Relaxed structures from a DFT study of PH3 adsorbed on amorphous Si3N4 with 4.3 NH2 and 4.3 NH per nm²

They can include metastable forms and reference structures, such as a clean host or a free molecule. Learned potentials proposed many of the starting structures, and made any amorphous part.

A slab (H31N46PSi31), relaxed in r2SCAN+rVV10 with the first 39 atoms held:
109
Lattice="10.7284 0 0 0.5929 10.8538 0 0 0 26" pbc="T T F"
H 2.188 4.547 5
H 5.754 2.33 5.18
H 10.494 4.261 5.169
H 3.997 7.335 5.398
H 6.981 8.052 5.417
H 3.483 2.948 5.589
H 6.258 10.457 5.727
H 5.228 4.859 5.786
Si 1.007 4.577 5.898
H 1.956 8.568 6.009
H 10.335 1.802 6.179
N 3.734 6.919 6.282
Si 5.192 1.868 6.478
N 3.711 2.662 6.536
N 8.811 6.255 6.483
H 2.967 10.382 6.474
N 5.474 0.144 6.553
H 8.732 0.884 6.606
H 11.187 8.916 6.608
N 0.959 6.191 6.706
Si 7.428 7.49 6.714
N 8.138 0.096 6.828
Si 4.791 5.75 6.882
Si 2.231 7.385 6.867
N 10.335 8.554 7.019
N 1.193 3.546 7.276
Si 10.277 6.88 7.401
N 3.258 10.443 7.433
Si 10.619 2.415 7.501
N 6.178 6.616 7.522
Si 6.697 0.455 7.707
N 6.376 2.136 7.84
Si 2.889 3.427 7.774
Si 9.291 9.658 7.783
Si 8.696 4.95 7.914
N 7.897 8.588 7.904
N 9.094 3.269 7.985
N 3.942 4.813 8.137
N 2.371 7.853 8.543
Si 2.262 0.795 8.616
N 0.54 1.138 8.56
Si 3.486 9.261 8.629
Si 7.496 3.029 8.838
N 9.8 5.964 8.787
N 7.275 4.741 8.894
N 3.075 2.262 8.999
N 4.98 8.625 8.998
Si 6.639 8.918 9.04
Si 6.425 6.2 9.216
N 7.103 10.531 9.343
N 9.647 10.523 9.313
Si 3.921 5.096 9.823
N 3.428 10.559 9.807
Si 10.528 0.267 9.897
Si 1.966 7.068 10.103
N 7.034 7.591 10.102
N 5.013 6.284 10.249
N 2.297 5.345 10.275
Si 10.035 5.743 10.447
N 7.788 2.455 10.456
Si 8.427 10.338 10.507
Si 3.655 2.45 10.622
N 4.639 3.79 10.591
Si 4.703 7.946 10.615
N 0.967 9.68 10.608
N 10.523 4.108 10.813
N 11.111 7.051 10.761
N 3.036 7.994 11.141
N 4.741 1.269 11.239
N 10.485 1.354 11.27
Si 9.434 2.77 11.27
Si 4.378 10.706 11.262
Si 1.455 4.26 11.387
Si 10.641 8.575 11.42
N 8.965 8.863 11.364
Si 6.45 1.771 11.54
H 5.103 4.01 11.467
N 8.73 6.027 11.518
Si 7.922 7.514 11.544
N 2.227 2.705 11.586
N 5.26 9.278 11.588
Si 2.147 9.368 11.837
N 7.386 0.385 11.897
Si 1.273 1.403 12.228
H 8.57 5.319 12.226
N 2.943 10.834 12.314
H 5.785 9.127 12.444
H 7.847 10.664 12.717
N 6.195 2.861 12.832
N 9.008 3.196 12.904
N 0.862 8.813 12.875
N 1.527 4.98 12.958
H 4.442 5.635 13.04
N 7.053 7.672 13.039
H 1.079 5.881 13.058
H 6.926 3.45 13.198
H 6.374 6.957 13.274
H 8.576 2.43 13.411
H 5.394 2.756 13.433
H 9.857 3.425 13.413
H 0.976 8.141 13.619
H 1.276 4.367 13.723
N 0.795 1.844 13.834
H 7.649 7.821 13.843
H 10.775 1.269 14.202
P 4.226 5.195 14.369
H 1.57 1.793 14.486
H 5.494 5.663 14.836
H 3.559 6.385 14.755

A slab (H31N46PSi31), relaxed in r2SCAN+rVV10 with the first 39 atoms held:
109
Lattice="10.7284 0 0 0.5929 10.8538 0 0 0 26" pbc="T T F"
H 2.188 4.547 5
H 5.754 2.33 5.18
H 10.494 4.261 5.169
H 3.997 7.335 5.398
H 6.981 8.052 5.417
H 3.483 2.948 5.589
H 6.258 10.457 5.727
H 5.228 4.859 5.786
Si 1.007 4.577 5.898
H 1.956 8.568 6.009
H 10.335 1.802 6.179
N 3.734 6.919 6.282
Si 5.192 1.868 6.478
N 3.711 2.662 6.536
N 8.811 6.255 6.483
H 2.967 10.382 6.474
N 5.474 0.144 6.553
H 8.732 0.884 6.606
H 11.187 8.916 6.608
N 0.959 6.191 6.706
Si 7.428 7.49 6.714
N 8.138 0.096 6.828
Si 4.791 5.75 6.882
Si 2.231 7.385 6.867
N 10.335 8.554 7.019
N 1.193 3.546 7.276
Si 10.277 6.88 7.401
N 3.258 10.443 7.433
Si 10.619 2.415 7.501
N 6.178 6.616 7.522
Si 6.697 0.455 7.707
N 6.376 2.136 7.84
Si 2.889 3.427 7.774
Si 9.291 9.658 7.783
Si 8.696 4.95 7.914
N 7.897 8.588 7.904
N 9.094 3.269 7.985
N 3.942 4.813 8.137
N 2.371 7.853 8.543
Si 2.262 0.795 8.617
N 0.54 1.138 8.562
Si 3.486 9.261 8.63
Si 7.496 3.029 8.838
N 9.803 5.962 8.785
N 7.273 4.741 8.89
N 3.078 2.263 8.999
N 4.98 8.627 9.003
Si 6.64 8.916 9.04
Si 6.425 6.2 9.216
N 7.101 10.53 9.343
N 9.644 10.521 9.315
Si 3.917 5.099 9.822
N 3.426 10.559 9.808
Si 10.523 0.269 9.898
Si 1.962 7.07 10.102
N 7.039 7.588 10.098
N 5.012 6.284 10.247
N 2.293 5.347 10.272
Si 10.037 5.74 10.445
N 7.785 2.462 10.458
Si 8.423 10.339 10.509
Si 3.654 2.448 10.623
N 4.634 3.795 10.604
Si 4.703 7.944 10.617
N 0.963 9.683 10.611
N 10.528 4.108 10.815
N 11.108 7.053 10.762
N 3.033 7.996 11.14
N 4.74 1.267 11.237
N 10.479 1.357 11.27
Si 9.429 2.775 11.273
Si 4.378 10.705 11.264
Si 1.459 4.257 11.386
Si 10.636 8.576 11.423
N 8.959 8.865 11.374
Si 6.446 1.776 11.547
H 5.051 4.057 11.489
N 8.722 6.014 11.504
Si 7.925 7.506 11.542
N 2.225 2.697 11.584
N 5.262 9.276 11.592
Si 2.143 9.37 11.837
N 7.383 0.391 11.894
Si 1.267 1.398 12.227
H 8.602 5.32 12.234
N 2.943 10.833 12.316
H 5.738 9.104 12.471
H 7.868 10.687 12.728
N 6.203 2.808 12.887
N 8.999 3.226 12.896
N 0.86 8.812 12.876
N 1.561 4.962 12.961
N 7.059 7.625 13.043
H 6.831 3.555 13.134
H 1.119 5.864 13.081
H 5.294 2.886 13.314
H 6.553 6.795 13.331
H 8.484 2.522 13.413
H 9.843 3.422 13.426
H 0.971 8.146 13.627
H 1.312 4.339 13.719
H 3.56 7.019 13.658
N 0.779 1.825 13.834
H 7.632 7.933 13.819
H 10.708 1.294 14.16
P 4.23 6.026 14.41
H 1.526 1.696 14.506
H 3.143 5.756 15.274
H 4.827 6.959 15.307

A slab (H31N46PSi31), relaxed in r2SCAN+rVV10 with the first 39 atoms held:
109
Lattice="10.7284 0 0 0.5929 10.8538 0 0 0 26" pbc="T T F"
H 2.188 4.547 5
H 5.754 2.33 5.18
H 10.494 4.261 5.169
H 3.997 7.335 5.398
H 6.981 8.052 5.417
H 3.483 2.948 5.589
H 6.258 10.457 5.727
H 5.228 4.859 5.786
Si 1.007 4.577 5.898
H 1.956 8.568 6.009
H 10.335 1.802 6.179
N 3.734 6.919 6.282
Si 5.192 1.868 6.478
N 3.711 2.662 6.536
N 8.811 6.255 6.483
H 2.967 10.382 6.474
N 5.474 0.144 6.553
H 8.732 0.884 6.606
H 11.187 8.916 6.608
N 0.959 6.191 6.706
Si 7.428 7.49 6.714
N 8.138 0.096 6.828
Si 4.791 5.75 6.882
Si 2.231 7.385 6.867
N 10.335 8.554 7.019
N 1.193 3.546 7.276
Si 10.277 6.88 7.401
N 3.258 10.443 7.433
Si 10.619 2.415 7.501
N 6.178 6.616 7.522
Si 6.697 0.455 7.707
N 6.376 2.136 7.84
Si 2.889 3.427 7.774
Si 9.291 9.658 7.783
Si 8.696 4.95 7.914
N 7.897 8.588 7.904
N 9.094 3.269 7.985
N 3.942 4.813 8.137
N 2.371 7.853 8.543
Si 2.262 0.795 8.616
N 0.54 1.137 8.561
Si 3.486 9.261 8.63
Si 7.496 3.029 8.837
N 9.801 5.962 8.786
N 7.274 4.74 8.891
N 3.075 2.263 8.999
N 4.981 8.626 9.001
Si 6.64 8.917 9.041
Si 6.426 6.2 9.216
N 7.103 10.531 9.344
N 9.646 10.52 9.314
Si 3.919 5.098 9.822
N 3.428 10.56 9.807
Si 10.527 0.266 9.898
Si 1.963 7.07 10.103
N 7.039 7.589 10.1
N 5.013 6.284 10.249
N 2.295 5.347 10.276
Si 10.036 5.742 10.445
N 7.787 2.458 10.456
Si 8.426 10.338 10.509
Si 3.654 2.449 10.623
N 4.635 3.793 10.595
Si 4.702 7.945 10.616
N 0.966 9.681 10.613
N 10.525 4.107 10.811
N 11.109 7.052 10.761
N 3.035 7.994 11.142
N 4.741 1.269 11.239
N 10.482 1.356 11.269
Si 9.431 2.772 11.27
Si 4.378 10.706 11.263
Si 1.455 4.258 11.386
Si 10.639 8.575 11.426
N 8.963 8.864 11.372
Si 6.449 1.773 11.542
H 5.09 4.028 11.47
N 8.724 6.019 11.508
Si 7.925 7.509 11.543
N 2.226 2.7 11.587
N 5.264 9.278 11.588
Si 2.146 9.367 11.843
N 7.386 0.39 11.896
Si 1.269 1.399 12.227
H 8.593 5.322 12.234
N 2.944 10.834 12.316
H 5.753 9.112 12.462
H 7.856 10.676 12.722
N 6.198 2.84 12.852
N 9.003 3.211 12.899
N 0.863 8.81 12.878
N 1.536 4.971 12.958
N 7.059 7.646 13.042
H 4.397 5.838 13.118
H 1.119 5.886 13.065
H 6.877 3.512 13.171
H 6.485 6.857 13.314
H 8.529 2.474 13.411
H 5.332 2.835 13.365
H 9.848 3.426 13.419
H 0.983 8.144 13.628
H 1.267 4.364 13.723
N 0.783 1.828 13.835
H 7.646 7.897 13.828
H 10.723 1.285 14.168
H 1.536 1.71 14.503
P 3.998 5.905 14.476
H 3.913 4.498 14.624
H 5.341 5.941 14.97
